Relaxed structures: Pcca BiGaO3(001) on C2/m As2Te3(001)

3 cells of BiGaO3(001) on 3 of As2Te3(001), with [110] along [1-10]; the film is strained by +4.0% and +1.7% in the plane and −3.3% along its normal. The learned potential PET-MAD placed the film on the substrate, for up to three pairs of terminations. DFT then relaxed up to 6 Å on each side of the interface, with the rest of the substrate held and the rest of the film rigid, and the same atoms of each slab alone.

The interface (36 As, 24 Bi, 24 Ga, 72 O and 54 Te atoms), relaxed in r2SCAN+rVV10:
210
Lattice="2.0108 7.3267 0 -12.0649 0 0 0 0 64" pbc="T T F"
As -10.04 6.978 7.47
As -6.018 6.978 7.47
As -1.996 6.978 7.47
Te -8.04 2.103 8.317
Te -4.019 2.103 8.317
Te 0.003 2.103 8.317
Te -8.029 5.908 8.907
Te -4.007 5.908 8.907
Te 0.014 5.908 8.907
As -10.057 1.299 10.286
As -6.036 1.299 10.286
As -2.014 1.299 10.286
Te -10.053 3.805 11.383
Te -6.032 3.805 11.383
Te -2.01 3.805 11.383
Te -8.045 0.297 12.039
Te -4.023 0.297 12.039
Te -0.002 0.297 12.039
As -8.043 2.824 13.135
As -4.022 2.824 13.135
As 0 2.824 13.135
Te -8.043 5.442 14.595
Te -4.022 5.442 14.595
Te 0 5.442 14.595
Te -10.054 1.92 15.066
Te -6.032 1.92 15.066
Te -2.011 1.92 15.066
As -10.054 4.353 16.093
As -6.032 4.353 16.093
As -2.011 4.353 16.093
As -8.043 0.545 17.347
As -4.022 0.545 17.347
As 0 0.545 17.347
Te -8.043 2.978 18.373
Te -4.022 2.978 18.373
Te 0 2.978 18.373
Te -8.043 6.782 18.845
Te -4.022 6.782 18.845
Te 0 6.782 18.845
As -10.054 2.074 20.304
As -6.032 2.074 20.304
As -2.011 2.074 20.304
Te -10.054 4.606 21.39
Te -6.032 4.606 21.39
Te -2.011 4.606 21.39
Te -8.043 1.101 22.039
Te -4.022 1.101 22.039
Te 0 1.101 22.039
As -8.043 3.634 23.125
As -4.022 3.634 23.125
As 0 3.634 23.125
Te -8.043 6.252 24.584
Te -4.022 6.252 24.584
Te 0 6.252 24.584
Te -10.054 2.729 25.056
Te -6.032 2.729 25.056
Te -2.011 2.729 25.056
As -10.054 5.162 26.082
As -6.032 5.162 26.082
As -2.011 5.162 26.082
As -8.043 1.354 27.336
As -4.022 1.354 27.336
As 0 1.354 27.336
Te -8.043 3.788 28.363
Te -4.022 3.788 28.363
Te 0 3.788 28.363
Te -10.054 0.265 28.834
Te -6.032 0.265 28.834
Te -2.011 0.265 28.834
As -10.054 2.883 30.294
As -6.032 2.883 30.294
As -2.011 2.883 30.294
Te -6.058 5.41 31.394
Te -1.99 5.375 31.424
Te -10.027 5.379 31.459
Te -4.018 1.867 31.962
Te 0.012 1.857 32.002
Te -8.023 1.905 32.056
As -0.005 4.333 33.13
As -4.002 4.364 33.131
As -8.025 4.372 33.193
Te -3.953 7.041 34.321
Te -0.012 7.051 34.419
Te -8.02 7.159 34.402
Te -2.055 3.456 34.962
Te -9.994 3.63 35.198
Te -5.993 3.628 35.233
As -2.014 5.911 35.804
As -6.018 6.131 35.927
As -10.008 6.151 35.927
O -4.939 0.913 37.555
O -0.312 3.314 37.589
O -7.798 5.76 37.562
Bi -3.616 6.502 38.511
Bi -1.114 1.628 38.562
Bi -8.474 3.972 38.595
Ga -4.866 2.106 38.908
Ga -0.167 4.498 38.947
Ga -7.581 6.947 38.939
O -7.93 0.336 39.177
O -3.174 2.776 39.212
O -10.54 5.145 39.239
O -11.177 0.484 39.394
O -6.46 2.932 39.402
O -1.732 5.396 39.424
O -5.049 0.556 40.177
O -0.388 2.96 40.197
O -7.739 5.404 40.157
O -1.796 0.361 40.606
O -9.169 2.789 40.62
O -4.473 5.239 40.617
Bi -7.394 1.54 40.885
Bi -2.711 4.048 40.928
Bi -10.078 6.486 40.908
Ga -6.213 5.167 41.242
Ga -3.531 0.307 41.255
Ga -10.913 2.736 41.256
O -3.708 1.926 42.21
O 0.967 4.35 42.209
O -6.412 6.795 42.192
O -11.048 1.201 42.283
O -6.357 3.651 42.293
O -1.662 6.107 42.294
Ga -9.698 0.329 43.255
Ga -5.006 2.772 43.255
Ga -0.314 5.214 43.255
Bi -1.319 1.55 43.557
Bi -8.692 3.993 43.557
Bi -4 6.435 43.557
O -5.881 1.364 44.107
O -8.825 1.735 44.11
O -1.189 3.806 44.107
O -4.133 4.177 44.11
O -8.562 6.249 44.107
O 0.559 6.62 44.11
O 0.145 1.364 45.165
O -2.793 1.733 45.156
O -7.228 3.806 45.165
O -10.166 4.175 45.156
O -2.536 6.248 45.165
O -5.474 6.617 45.156
Bi -7.356 1.55 45.709
Bi -2.664 3.992 45.709
Bi -10.037 6.434 45.709
Ga -3.661 0.325 46.013
Ga -11.034 2.768 46.013
Ga -6.342 5.21 46.013
O -4.977 1.197 47.028
O -9.714 1.891 47.017
O -0.285 3.64 47.028
O -5.022 4.333 47.017
O -7.658 6.082 47.028
O -0.33 6.775 47.017
Ga -9.693 0.326 48.054
Ga -5.001 2.768 48.054
Ga -0.309 5.21 48.054
Bi -1.313 1.553 48.336
Bi -8.686 3.996 48.336
Bi -3.994 6.438 48.336
O -8.011 0.237 48.868
O -11.375 0.427 48.867
O -3.319 2.679 48.868
O -6.683 2.87 48.867
O 1.373 5.121 48.868
O -1.991 5.312 48.867
O -5.344 0.427 49.95
O -0.652 2.869 49.95
O -8.025 5.311 49.95
O -1.979 0.239 49.953
O -9.352 2.682 49.953
O -4.66 5.124 49.953
Bi -7.347 1.551 50.482
Bi -2.655 3.994 50.482
Bi -10.028 6.436 50.482
Ga -3.662 0.333 50.765
Ga -11.035 2.775 50.765
Ga -6.343 5.217 50.765
O -11.017 1.228 51.816
O -3.67 1.919 51.772
O -6.325 3.67 51.816
O 1.022 4.361 51.772
O -1.633 6.112 51.816
O -6.351 6.803 51.772
Ga -9.756 0.198 52.761
Ga -5.064 2.64 52.761
Ga -0.372 5.082 52.761
Bi -1.356 1.594 53.17
Bi -8.729 4.036 53.17
Bi -4.037 6.478 53.17
O -6.101 1.281 53.457
O -1.409 3.723 53.457
O -8.782 6.165 53.457
O -9.101 1.549 53.888
O -4.409 3.991 53.888
O 0.283 6.433 53.888
O -2.972 1.556 54.663
O -10.345 3.998 54.663
O -5.653 6.44 54.663
O 0.01 1.269 54.861
O -7.363 3.712 54.861
O -2.671 6.154 54.861
Ga -10.51 2.211 55.164
Ga -5.818 4.653 55.164
Ga -1.127 7.095 55.164
Bi -7.598 1.376 55.503
Bi -2.906 3.819 55.503
Bi -10.279 6.261 55.503
O -9.424 1.661 56.501
O -4.732 4.104 56.501
O -0.04 6.546 56.501

The strained slab of Pcca BiGaO3(001) alone (24 Bi, 24 Ga and 72 O atoms), relaxed in r2SCAN+rVV10:
120
Lattice="2.0108 7.3267 0 -12.0649 0 0 0 0 32" pbc="T T F"
O -4.975 0.879 6.538
O -0.283 3.322 6.539
O -7.655 5.763 6.538
Bi -1.026 1.644 7.539
Bi -8.398 4.086 7.539
Bi -3.707 6.529 7.539
Ga -4.817 2.075 7.886
Ga -0.125 4.518 7.886
Ga -7.498 6.959 7.886
O -7.823 0.312 8.176
O -3.131 2.754 8.176
O -10.504 5.197 8.176
O -11.09 0.501 8.367
O -6.398 2.944 8.367
O -1.706 5.387 8.367
O -5.018 0.535 9.157
O -0.326 2.978 9.157
O -7.699 5.42 9.157
O -1.746 0.378 9.593
O -9.119 2.82 9.593
O -4.427 5.262 9.592
Bi -7.344 1.616 9.872
Bi -2.652 4.058 9.872
Bi -10.025 6.501 9.872
Ga -3.485 0.31 10.23
Ga -10.858 2.753 10.23
Ga -6.166 5.195 10.23
O -3.675 1.925 11.183
O 1.016 4.367 11.183
O -6.357 6.81 11.183
O -11.001 1.22 11.259
O -6.309 3.662 11.259
O -1.617 6.104 11.259
Ga -9.654 0.342 12.233
Ga -4.963 2.784 12.233
Ga -0.271 5.226 12.233
Bi -1.275 1.563 12.535
Bi -8.648 4.005 12.535
Bi -3.956 6.447 12.535
O -5.837 1.377 13.085
O -8.781 1.748 13.087
O -1.145 3.819 13.085
O -4.089 4.19 13.087
O -8.518 6.261 13.085
O 0.603 6.632 13.087
O 0.189 1.376 14.142
O -2.749 1.745 14.134
O -7.184 3.818 14.142
O -10.122 4.187 14.134
O -2.492 6.261 14.142
O -5.431 6.63 14.134
Bi -7.312 1.562 14.687
Bi -2.62 4.004 14.687
Bi -9.993 6.446 14.687
Ga -3.617 0.338 14.99
Ga -10.99 2.78 14.99
Ga -6.298 5.222 14.99
O -4.933 1.21 16.005
O -9.67 1.903 15.995
O -0.241 3.652 16.005
O -4.978 4.345 15.995
O -7.614 6.094 16.005
O -0.286 6.788 15.995
Ga -9.649 0.338 17.032
Ga -4.957 2.781 17.032
Ga -0.265 5.223 17.032
Bi -1.269 1.566 17.313
Bi -8.642 4.008 17.313
Bi -3.95 6.45 17.313
O -7.967 0.249 17.846
O -11.331 0.44 17.844
O -3.275 2.691 17.846
O -6.639 2.882 17.844
O -10.648 5.134 17.846
O -1.947 5.324 17.844
O -1.935 0.252 18.931
O -5.301 0.439 18.927
O -9.308 2.694 18.931
O -0.609 2.881 18.927
O -4.616 5.136 18.931
O -7.982 5.324 18.927
Bi -7.303 1.564 19.46
Bi -2.612 4.006 19.46
Bi -9.985 6.448 19.46
Ga -3.619 0.345 19.742
Ga -10.992 2.787 19.742
Ga -6.3 5.229 19.742
O -3.626 1.931 20.75
O 1.066 4.373 20.75
O -6.307 6.815 20.75
O -10.974 1.24 20.793
O -6.282 3.682 20.793
O -1.59 6.124 20.793
Ga -9.712 0.21 21.738
Ga -5.02 2.652 21.738
Ga -0.328 5.095 21.738
Bi -1.312 1.606 22.147
Bi -8.685 4.048 22.147
Bi -3.993 6.49 22.147
O -6.057 1.293 22.434
O -1.365 3.735 22.434
O -8.738 6.178 22.434
O -9.057 1.561 22.865
O -4.365 4.003 22.865
O 0.327 6.445 22.865
O -2.928 1.568 23.641
O -10.301 4.01 23.641
O -5.609 6.452 23.641
O 0.054 1.282 23.839
O -7.319 3.724 23.839
O -2.627 6.166 23.839
Ga -10.466 2.223 24.141
Ga -5.775 4.665 24.141
Ga -1.083 7.108 24.141
Bi -7.554 1.389 24.481
Bi -2.863 3.831 24.481
Bi -10.236 6.273 24.481
O -9.38 1.674 25.479
O -4.689 4.116 25.479
O 0.003 6.558 25.479
